Relaxed crystal structures

PbCdSe2 (P3m1), relaxed in r2SCAN+rVV10:
{"group": "P3m1", "cell": {"a": 4.29, "c": 7.369}, "sites": [["Pb", "1a", 0, 0, 0], ["Se", "1c", "2/3", "1/3", 0.3059], ["Cd", "1b", "1/3", "2/3", 0.4436], ["Se", "1b", "1/3", "2/3", 0.7996]]}

HgCdSe2 (P3221), relaxed in r2SCAN+rVV10:
{"group": "P3_221", "cell": {"a": 4.23, "c": 19.809}, "sites": [["Hg", "3a", 0.6481, 0, "2/3"], ["Cd", "3b", 0.6588, 0, "1/6"], ["Se", "6c", 0.4941, -0.0694, 0.4205]]}

HgCdSe2 (P3221), relaxed in r2SCAN:
{"group": "P3_221", "cell": {"a": 4.291, "c": 19.966}, "sites": [["Hg", "3a", 0.6512, 0, "2/3"], ["Cd", "3b", 0.6604, 0, "1/6"], ["Se", "6c", 0.4775, -0.0793, 0.4214]]}

HgCdSe2 (C2/c), relaxed in r2SCAN+rVV10:
{"group": "C2/c", "cell": {"a": 7.125, "b": 4.445, "c": 14.004, "beta": 110.07}, "sites": [["Hg", "4a", 0, 0, 0], ["Cd", "4e", 0, 0.509, 0.25], ["Se", "8f", 0.2034, 0.3656, 0.1301]]}

HgCdSe2 (R3m), relaxed in r2SCAN+rVV10:
{"group": "R3m", "cell": {"a": 4.334, "c": 21.165}, "sites": [["Cd", "3a", 0, 0, 0], ["Hg", "3a", 0, 0, 0.5008], ["Se", "3a", 0, 0, 0.125], ["Se", "3a", 0, 0, 0.6266]]}
